Relaxed surfaces of SiC (Pm-3n)

Miller indices refer to the conventional cell with roughly a = 5.3 Å. A slab's termination, or an adsorbate's site, needn't be the most stable one. Unless it was free, the lattice is the bulk crystal's, which may come from another functional.

A (110) slab (18 C and 18 Si atoms), relaxed in r2SCAN+rVV10:
36
Lattice="5.3168 0 0 0 7.5191 0 0 0 23.1189" pbc="T T F"
C 0 4.609 6.929
C 2.658 6.669 6.929
Si 2.658 0.836 7.231
Si 0 2.924 7.231
Si 1.329 5.639 7.715
Si 3.988 5.639 7.715
C 1.329 1.88 7.913
C 3.988 1.88 7.913
C 2.658 4.722 8.711
C 0 6.557 8.711
Si 0 0.878 8.798
Si 2.658 2.881 8.798
Si 2.658 4.733 10.603
Si 0 6.545 10.603
C 0 0.911 10.651
C 2.658 2.849 10.651
Si 1.329 1.88 11.559
Si 3.988 1.88 11.559
C 1.329 5.639 11.559
C 3.988 5.639 11.559
C 2.658 0.911 12.468
C 0 2.849 12.468
Si 0 4.733 12.516
Si 2.658 6.545 12.516
Si 2.658 0.878 14.321
Si 0 2.881 14.321
C 0 4.722 14.408
C 2.658 6.557 14.408
C 1.329 1.88 15.206
C 3.988 1.88 15.206
Si 1.329 5.639 15.404
Si 3.988 5.639 15.404
Si 0 0.836 15.888
Si 2.658 2.924 15.888
C 2.658 4.609 16.19
C 0 6.669 16.19

A (111) slab (24 C and 24 Si atoms), relaxed in r2SCAN+rVV10:
48
Lattice="7.5191 0 0 3.7595 6.5117 0 0 0 24.4638" pbc="T T F"
C 2.726 0.622 6.917
C 5.618 2.05 6.917
C 2.935 3.84 6.917
Si 4.504 0.712 7.113
Si 2.124 2.255 7.113
Si 4.65 3.545 7.113
Si 6.625 2.645 8.365
C 8.487 2.769 8.425
C 5.674 4.289 8.425
Si 9.435 4.414 8.365
Si 6.498 5.964 8.365
C 8.397 5.965 8.425
Si 5.632 0.008 9.948
Si 0.95 1.631 9.948
C 6.599 1.615 9.932
Si 4.697 4.874 9.948
C 10.34 4.907 9.932
C 5.619 6.501 9.932
Si 2.821 0.533 11.458
C 4.699 0.557 11.474
C 1.893 2.164 11.474
Si 5.647 2.177 11.458
Si 2.81 3.802 11.458
C 4.687 3.79 11.474
C 6.592 2.721 12.989
Si 8.469 2.71 13.005
Si 5.631 4.335 13.005
C 9.386 4.348 12.989
C 6.58 5.954 12.989
Si 8.457 5.979 13.005
C 5.66 0.011 14.532
C 0.939 1.605 14.532
Si 6.582 1.638 14.515
C 4.68 4.897 14.532
Si 10.328 4.881 14.515
Si 5.647 6.504 14.515
C 2.882 0.546 16.038
C 5.605 2.222 16.038
C 2.792 3.743 16.038
Si 4.781 0.548 16.098
Si 1.844 2.097 16.098
Si 4.654 3.866 16.098
Si 6.628 2.967 17.351
Si 9.155 4.257 17.351
Si 6.774 5.8 17.351
C 8.344 2.672 17.547
C 5.661 4.462 17.547
C 8.553 5.89 17.547

A (211) slab (30 C and 30 Si atoms), relaxed in r2SCAN+rVV10:
60
Lattice="7.5191 0 0 0 9.209 0 0 0 23.4876" pbc="T T F"
C 6.486 2.379 6.944
C 1.033 6.984 6.944
Si 0.746 2.439 7.188
Si 6.773 7.043 7.188
C 1.852 3.754 7.419
C 5.668 8.358 7.419
Si 5.833 3.809 7.674
Si 1.686 8.414 7.674
Si 6.444 0.755 7.869
Si 1.076 5.359 7.869
C 0.863 0.793 7.994
C 6.656 5.397 7.994
Si 2.818 3.803 8.984
Si 4.701 8.408 8.984
C 4.712 3.869 9.09
C 2.807 8.473 9.09
Si 1.876 0.805 9.623
C 5.583 0.762 9.552
C 1.936 5.367 9.552
Si 5.644 5.409 9.623
C 2.825 2.313 10.129
Si 4.689 2.294 10.136
Si 2.83 6.898 10.136
C 4.694 6.917 10.129
C 0.929 0.775 11.221
Si 6.569 0.757 11.172
Si 0.95 5.361 11.172
C 6.59 5.38 11.221
Si 1.874 2.302 11.744
C 5.652 2.302 11.744
C 1.867 6.907 11.744
Si 5.645 6.907 11.744
C 0.929 3.829 12.266
Si 6.569 3.847 12.316
C 6.59 8.434 12.266
Si 0.95 8.452 12.316
C 2.825 2.292 13.358
Si 4.689 2.311 13.352
Si 2.83 6.915 13.352
C 4.694 6.896 13.358
Si 1.876 3.8 13.865
C 5.583 3.842 13.935
C 1.936 8.447 13.935
Si 5.644 8.404 13.865
C 4.712 0.736 14.397
C 2.807 5.34 14.397
Si 2.818 0.801 14.503
Si 4.701 5.406 14.503
C 0.863 3.812 15.494
C 6.656 8.416 15.494
Si 6.444 3.85 15.619
Si 1.076 8.454 15.619
Si 5.833 0.795 15.814
Si 1.686 5.4 15.814
C 1.852 0.851 16.068
C 5.668 5.455 16.068
Si 0.746 2.165 16.299
Si 6.773 6.77 16.299
C 6.486 2.225 16.543
C 1.033 6.83 16.543

A (221) slab (36 C and 36 Si atoms), relaxed in r2SCAN+rVV10:
72
Lattice="7.5191 0 0 3.7595 11.2786 0 0 0 24.3536" pbc="T T F"
C 10.449 9.735 6.902
Si 4.638 9.498 7.172
C 5.602 8.005 7.394
Si 9.639 8.267 7.524
C 4.61 0.941 7.796
C 2.716 6.64 7.789
Si 4.494 6.765 7.948
Si 2.927 0.789 8.08
Si 9.387 10.716 8.092
C 5.668 10.566 8.249
Si 6.619 8.947 8.622
C 8.471 9.114 8.631
C 6.68 3.423 8.685
Si 5.645 1.913 8.991
Si 8.366 3.306 8.986
C 1.89 1.816 9.176
Si 0.895 0.251 9.55
C 6.565 0.314 9.477
Si 2.732 5.936 9.508
C 4.632 5.911 9.551
Si 5.692 4.389 9.911
C 1.886 4.355 10.041
C 4.734 2.841 10.381
C 6.587 8.427 10.419
Si 8.458 8.465 10.418
Si 2.886 2.824 10.451
Si 5.613 6.88 10.857
C 9.37 6.89 10.858
C 6.584 5.341 11.272
Si 8.451 5.344 11.333
C 4.671 10.951 11.316
Si 10.307 10.965 11.265
Si 5.636 9.393 11.731
C 9.39 9.398 11.743
C 2.86 2.183 12.195
Si 4.74 2.2 12.161
Si 2.779 7.825 12.193
C 4.659 7.842 12.158
Si 1.883 0.633 12.623
C 5.648 0.627 12.611
Si 6.587 4.681 13.021
C 6.607 10.353 13.038
C 8.454 4.684 13.081
Si 8.491 10.339 13.088
Si 1.907 3.145 13.497
C 5.668 3.135 13.496
C 0.933 1.599 13.934
Si 6.58 1.56 13.935
Si 4.633 7.202 13.903
C 2.785 7.185 13.972
C 5.634 5.67 14.313
Si 9.346 5.637 14.443
C 2.887 4.115 14.802
Si 4.787 4.089 14.845
Si 6.624 9.774 14.804
C 8.473 9.711 14.877
C 5.629 8.209 15.177
Si 6.672 6.72 15.368
Si 9.393 8.113 15.362
C 6.567 0.912 15.723
Si 0.9 1.079 15.732
C 8.358 6.603 15.668
C 5.611 10.738 16.104
Si 4.592 9.236 16.274
Si 9.411 10.589 16.262
Si 3.025 3.26 16.406
C 4.803 3.386 16.565
C 10.428 9.084 16.557
Si 5.399 1.758 16.829
C 1.917 2.02 16.96
Si 2.881 0.527 17.181
C 4.589 0.291 17.452

A (110) slab (30 C and 30 Si atoms), relaxed in r2SCAN+rVV10 with the first 20 atoms held:
60
Lattice="5.3168 0 0 0 7.5191 0 0 0 30.6379" pbc="T T F"
C 2.658 0.94 12.499
C 0 2.82 12.499
Si 0 4.699 12.499
Si 2.658 6.579 12.499
Si 2.658 0.94 14.379
Si 0 2.82 14.379
C 0 4.699 14.379
C 2.658 6.579 14.379
C 1.329 1.88 15.319
C 3.988 1.88 15.319
Si 1.329 5.639 15.319
Si 3.988 5.639 15.319
Si 0 0.94 16.259
Si 2.658 2.82 16.259
C 2.658 4.699 16.259
C 0 6.579 16.259
C 0 0.94 18.139
C 2.658 2.82 18.139
Si 2.658 4.699 18.139
Si 0 6.579 18.139
C 0 4.609 6.93
C 2.658 6.67 6.93
Si 2.658 0.837 7.233
Si 0 2.923 7.233
Si 1.329 5.639 7.715
Si 3.988 5.639 7.715
C 1.329 1.88 7.915
C 3.988 1.88 7.915
C 2.658 4.722 8.711
C 0 6.557 8.711
Si 0 0.878 8.801
Si 2.658 2.881 8.801
Si 2.658 4.734 10.602
Si 0 6.544 10.602
C 0 0.91 10.652
C 2.658 2.849 10.652
Si 1.329 1.88 11.57
Si 3.988 1.88 11.57
C 1.329 5.639 11.56
C 3.988 5.639 11.56
Si 1.329 1.88 19.068
Si 3.988 1.88 19.068
C 1.329 5.639 19.078
C 3.988 5.639 19.078
C 2.658 0.91 19.986
C 0 2.849 19.986
Si 0 4.734 20.036
Si 2.658 6.544 20.036
Si 2.658 0.878 21.837
Si 0 2.881 21.837
C 0 4.722 21.927
C 2.658 6.557 21.927
C 1.329 1.88 22.723
C 3.988 1.88 22.723
Si 1.329 5.639 22.923
Si 3.988 5.639 22.923
Si 0 0.837 23.405
Si 2.658 2.923 23.405
C 2.658 4.609 23.708
C 0 6.67 23.708
